Relaxed structures: P3221 SiO2(01-11) on F-43m ZnTe(110)

3 cells of SiO2(01-11) on 4 of ZnTe(110), with [11-2-3] along [1-1-2]; the film is strained by +2.7% and +1.9% in the plane and −0.7% along its normal. The learned potential PET-MAD placed the film on the substrate, for up to three pairs of terminations. DFT then relaxed up to 6 Å on each side of the interface, with the rest of the substrate held and the rest of the film rigid, and the same atoms of each slab alone.

The interface (108 O, 54 Si, 36 Te and 36 Zn atoms), relaxed in r2SCAN+rVV10:
234
Lattice="4.303 6.0853 0 -12.909 6.0853 0 0 0 51.2" pbc="T T F"
Te -6.458 4.4 6.625
Te -2.155 4.4 6.625
Te 2.148 4.4 6.625
Te -6.458 10.485 6.625
Zn -8.611 5.62 7.353
Zn -4.308 5.62 7.353
Zn -0.005 5.62 7.353
Zn -8.611 11.705 7.353
Zn -6.456 3.059 8.886
Zn -2.153 3.059 8.886
Zn 2.15 3.059 8.886
Zn -6.456 9.144 8.886
Te -0.003 1.528 8.99
Te -8.609 7.613 8.99
Te -4.306 7.614 8.99
Te -0.003 7.614 8.99
Te -6.454 4.547 11.094
Te -2.151 4.547 11.094
Te 2.152 4.547 11.094
Zn -8.605 6.075 11.137
Zn -4.302 6.075 11.137
Zn 0.001 6.075 11.137
Te -6.454 10.633 11.094
Zn -8.605 12.16 11.137
Te 0 1.521 13.26
Zn -6.454 3.043 13.26
Zn -2.151 3.043 13.26
Zn 2.152 3.043 13.26
Te -8.606 7.607 13.26
Te -4.303 7.607 13.26
Te 0 7.607 13.26
Zn -6.455 9.128 13.26
Zn 0 0 15.411
Te -6.455 4.564 15.411
Te -2.152 4.564 15.411
Te 2.151 4.564 15.411
Zn -8.606 6.085 15.411
Zn -4.303 6.085 15.411
Zn 0 6.085 15.411
Te -6.455 10.649 15.411
Te 0 1.521 17.563
Zn -6.454 3.043 17.563
Zn -2.151 3.043 17.563
Zn 2.152 3.043 17.563
Te -8.606 7.607 17.563
Te -4.303 7.607 17.563
Te 0 7.607 17.563
Zn -6.455 9.128 17.563
Zn 0.004 0.033 19.734
Te 2.202 4.53 19.733
Te -6.502 4.551 19.659
Te -2.168 4.58 19.737
Zn 0.048 6.023 19.663
Zn -4.365 6.053 19.657
Zn -8.634 6.129 19.762
Te -6.479 10.666 19.768
Te -4.407 7.682 21.705
Zn -2.095 8.99 21.686
Te 0.068 7.493 21.817
Te 0.017 1.61 21.872
Zn -2.2 3.025 21.866
Zn -10.684 9.09 21.902
Te -8.589 7.546 21.991
Zn -6.544 9.195 21.99
Zn -4.71 5.75 23.317
Te -6.412 4.029 23.938
Te 2.153 4.795 23.857
Te -2.315 4.86 24.028
Zn -8.277 5.815 24.03
Zn -0.148 0.474 24.212
Zn -0.107 6.349 24.241
Te -6.459 10.723 24.183
O -7.173 6.626 25.356
O 0.203 7.652 25.51
O -10.065 10.024 25.566
Si -0.454 1.136 26.441
Si -3.267 5.098 26.417
Si -6.093 9.636 26.51
O -4.578 9.076 26.574
Si -4.727 2.331 26.738
O -3.93 6.546 26.704
O -4.274 3.919 26.77
O 0.695 4.662 26.817
Si -7.654 7.046 26.798
O -9.279 7.101 26.783
O -2.051 8.404 26.751
O -1.036 2.608 26.897
Si 2.314 4.601 26.962
O -11.876 7.192 27.11
O -7.13 8.57 27.096
O -1.854 5.093 27.178
O 2.903 6.097 27.186
Si -3.521 8.039 27.25
O -6.278 10.962 27.383
Si -0.641 4.058 27.477
Si -10.522 6.479 27.566
O -7.183 6.095 28.056
O 0.046 7.809 28.161
O -10.201 9.767 28.234
O -3.58 8.147 28.87
O -0.48 4.131 29.075
O -10.326 6.715 29.139
Si -6.98 5.767 29.631
Si 0.197 7.775 29.751
Si -9.884 9.826 29.825
O 0.072 1.091 30.003
O -2.839 5.015 29.982
O -5.411 5.503 29.963
O -5.731 9.079 29.995
O -8.318 9.512 30.044
O -2.532 1.547 30.08
O -7.818 4.443 30.083
Si -4.12 9.018 30.135
Si -1.233 5.01 30.204
O -0.668 6.524 30.32
Si -11.257 7.239 30.331
O 2.659 5.192 30.406
O -4.612 3.061 30.458
O -7.423 7.067 30.506
O -10.804 8.763 30.64
Si -1.334 0.661 30.673
Si -4.253 4.63 30.674
Si -7.122 8.65 30.695
O -0.89 4.195 31.535
O -10.931 6.223 31.535
O -3.759 8.252 31.535
O -1.248 0.901 32.27
O -4.117 4.958 32.27
O -6.985 9.015 32.27
Si -0.607 4.249 33.125
Si -10.648 6.278 33.125
Si -3.476 8.306 33.125
O -6.462 5.588 33.29
O 0.71 7.616 33.29
O -9.331 9.645 33.29
O 0.984 4.099 33.387
O -9.056 6.128 33.387
O -1.885 8.156 33.387
Si -1.99 1.537 33.552
Si -4.859 5.594 33.552
Si -7.728 9.651 33.552
O -1.089 5.674 33.712
O -11.13 7.703 33.712
O -3.958 9.731 33.712
O -1.444 3.045 33.814
O -4.313 7.102 33.814
O -7.182 11.159 33.814
Si 2.164 3.168 33.977
Si -7.876 5.197 33.977
Si -0.704 7.225 33.977
O -4.509 4.678 34.832
O 2.662 6.707 34.832
O -7.378 8.735 34.832
O 2.305 3.413 35.568
O -7.736 5.442 35.568
O -0.564 7.47 35.568
Si -1.358 0.676 36.423
Si -4.226 4.733 36.423
Si -7.095 8.79 36.423
O -0.04 4.043 36.588
O -10.081 6.072 36.588
O -2.909 8.1 36.588
O 0.234 0.526 36.685
O -2.635 4.583 36.685
O -5.504 8.64 36.685
Si 1.562 4.049 36.85
Si -8.478 6.077 36.85
Si -1.306 8.106 36.85
O -1.84 2.101 37.01
O -4.708 6.158 37.01
O -7.577 10.215 37.01
O -5.063 3.528 37.112
O 2.108 5.557 37.112
O -7.932 7.585 37.112
Si -1.455 3.652 37.275
Si -11.495 5.68 37.275
Si -4.323 7.709 37.275
O 1.912 3.134 38.13
O -8.128 5.162 38.13
O -0.957 7.191 38.13
O -1.314 3.897 38.866
O -11.354 5.926 38.866
O -4.183 7.954 38.866
O -0.799 0.581 39.726
O -3.668 4.638 39.726
Si -7.772 5.209 39.701
Si -0.6 7.238 39.701
O -6.537 8.695 39.726
Si -10.64 9.266 39.701
O -6.22 4.921 39.848
O 0.951 6.95 39.848
O -9.089 8.978 39.848
Si -2.118 4.48 40.114
Si -12.158 6.508 40.114
Si -4.987 8.537 40.114
O -5.327 2.56 40.318
O 1.844 4.589 40.318
O -8.196 6.617 40.318
Si -4.995 4.142 40.549
Si 2.177 6.17 40.549
Si -7.863 8.199 40.549
O -1.455 6.016 40.627
O -11.495 8.044 40.627
O -4.323 10.073 40.627
O -1.947 3.428 41.286
O -4.815 7.484 41.286
O -7.684 11.541 41.286
O -4.773 4.473 42.079
O 2.398 6.501 42.079
O -7.642 8.53 42.079
Si 1.445 2.364 42.566
Si -8.595 4.392 42.566
O -7.205 5.121 42.637
Si -1.423 6.421 42.566
O -0.033 7.149 42.637
O -10.073 9.178 42.637
O 0.166 3.266 42.742
O -9.875 5.295 42.742
O -2.703 7.323 42.742
Si -1.444 3.456 42.84
Si -11.484 5.485 42.84
Si -4.312 7.513 42.84
O -1.647 5.009 43.263
O -11.687 7.038 43.263
O -4.516 9.066 43.263
Si -5.695 4.91 43.412
Si 1.477 6.938 43.412
Si -8.563 8.967 43.412
O -2.247 2.388 43.685
O -5.115 6.445 43.685
O -7.984 10.502 43.685
O -5.747 3.903 44.565
O 1.425 5.931 44.565
O -8.616 7.96 44.565

The strained slab of P3221 SiO2(01-11) alone (108 O and 54 Si atoms), relaxed in r2SCAN+rVV10:
162
Lattice="4.303 6.0853 0 -12.909 6.0853 0 0 0 32" pbc="T T F"
O -3.715 2.269 6.705
O -9.366 10.333 6.729
O -6.915 7.863 6.772
O 0.838 4.451 7.516
O -9.317 6.916 7.634
O -2.067 8.642 7.553
O -6.442 10.731 7.61
Si -6.331 9.123 7.701
Si -4.72 2.543 7.811
Si 2.489 4.547 7.787
O -4.732 8.915 7.774
O -1.836 4.856 7.93
O -12.003 6.925 7.909
Si -7.793 7.262 8.033
Si -10.616 6.133 8.181
O -3.704 6.609 8.347
Si -3.394 8.216 8.319
Si -0.446 4.146 8.383
Si -0.49 1.057 8.637
O -0.864 2.587 8.59
O -4.418 4.059 8.597
Si -3.259 5.117 8.58
O 2.668 6.079 8.554
O -7.331 8.59 8.936
O -7.283 5.988 8.957
O -10.31 9.667 9.149
O -0.358 7.642 9.174
O -10.523 6.228 9.825
O -0.247 4.687 9.914
O -3.266 8.602 9.886
O -0.063 0.865 10.577
O -2.837 5.041 10.589
Si -7 5.852 10.555
Si 0.048 7.77 10.693
Si -9.989 9.756 10.692
O -5.404 5.613 10.833
O -2.65 1.462 10.934
O -5.693 9.286 10.879
Si -11.272 7.007 11.007
Si -1.183 5.163 11.102
Si -4.09 9.237 11.097
O -8.421 9.677 11.072
O -7.839 4.668 11.28
O -7.42 7.215 11.298
O -10.874 8.531 11.323
O -4.579 3.122 11.356
O 2.447 5.064 11.396
Si -4.285 4.678 11.49
Si 2.809 6.611 11.521
O -0.834 6.672 11.534
Si -7.127 8.794 11.473
O -0.893 4.191 12.343
O -10.933 6.22 12.343
O -3.761 8.248 12.343
O -1.25 0.898 13.079
O -4.119 4.955 13.079
O -6.988 9.011 13.079
Si -0.61 4.246 13.933
Si -10.65 6.274 13.933
Si -3.478 8.303 13.933
O -6.464 5.585 14.099
O 0.708 7.613 14.099
O -9.333 9.642 14.099
O 0.982 4.096 14.196
O -9.059 6.124 14.196
O -1.887 8.153 14.196
Si -1.993 1.533 14.36
Si -4.861 5.59 14.36
Si -7.73 9.647 14.36
O -1.092 5.671 14.52
O -11.132 7.699 14.52
O -3.96 9.728 14.52
O -1.447 3.041 14.623
O -4.315 7.098 14.623
O -7.184 11.155 14.623
Si 2.162 3.165 14.786
Si -7.878 5.193 14.786
Si -0.706 7.221 14.786
O -4.511 4.675 15.641
O 2.66 6.703 15.641
O -7.38 8.732 15.641
O 2.303 3.41 16.377
O -7.738 5.438 16.377
O -0.566 7.467 16.377
Si -1.36 0.672 17.231
Si -4.229 4.729 17.231
Si -7.097 8.786 17.231
O -0.043 4.04 17.397
O -10.083 6.068 17.397
O -2.911 8.097 17.397
O 0.232 0.523 17.494
O -2.637 4.58 17.494
O -5.506 8.636 17.494
Si 1.56 4.045 17.658
Si -8.48 6.074 17.658
Si -1.308 8.102 17.658
O -1.842 2.098 17.818
O -4.71 6.155 17.818
O -7.579 10.211 17.818
O -5.066 3.525 17.921
O 2.106 5.553 17.921
O -7.934 7.582 17.921
Si -1.457 3.648 18.084
Si -11.497 5.677 18.084
Si -4.325 7.705 18.084
O 1.91 3.13 18.939
O -8.13 5.159 18.939
O -0.959 7.187 18.939
O -1.316 3.893 19.675
O -11.357 5.922 19.675
O -4.185 7.95 19.675
O -0.802 0.578 20.535
O -3.67 4.635 20.535
Si -7.774 5.206 20.509
Si -0.602 7.234 20.509
O -6.539 8.692 20.535
Si -10.643 9.263 20.509
O -6.222 4.918 20.657
O 0.949 6.946 20.657
O -9.091 8.975 20.657
Si -2.12 4.477 20.923
Si -12.16 6.505 20.923
Si -4.989 8.533 20.923
O -5.33 2.557 21.127
O 1.842 4.585 21.127
O -8.198 6.614 21.127
Si -4.997 4.139 21.357
O -1.457 6.012 21.436
Si 2.175 6.167 21.357
O -11.497 8.041 21.436
Si -7.865 8.195 21.357
O -4.326 10.069 21.436
O -1.949 3.424 22.094
O -4.818 7.481 22.094
O -7.686 11.538 22.094
O -4.776 4.469 22.888
O 2.396 6.498 22.888
O -7.644 8.526 22.888
Si 1.443 2.36 23.375
Si -8.597 4.389 23.375
O -7.207 5.117 23.446
Si -1.426 6.417 23.375
O -0.035 7.146 23.446
O -10.076 9.174 23.446
O 0.163 3.263 23.55
Si -1.446 3.453 23.649
O -9.877 5.291 23.55
Si -11.486 5.481 23.649
O -2.705 7.319 23.55
Si -4.314 7.51 23.649
O -1.649 5.006 24.071
O -11.69 7.034 24.071
O -4.518 9.063 24.071
Si -5.697 4.906 24.221
Si 1.475 6.935 24.221
Si -8.565 8.963 24.221
O -2.249 2.385 24.494
O -5.117 6.441 24.494
O -7.986 10.498 24.494
O -5.749 3.899 25.374
O 1.422 5.928 25.374
O -8.618 7.956 25.374
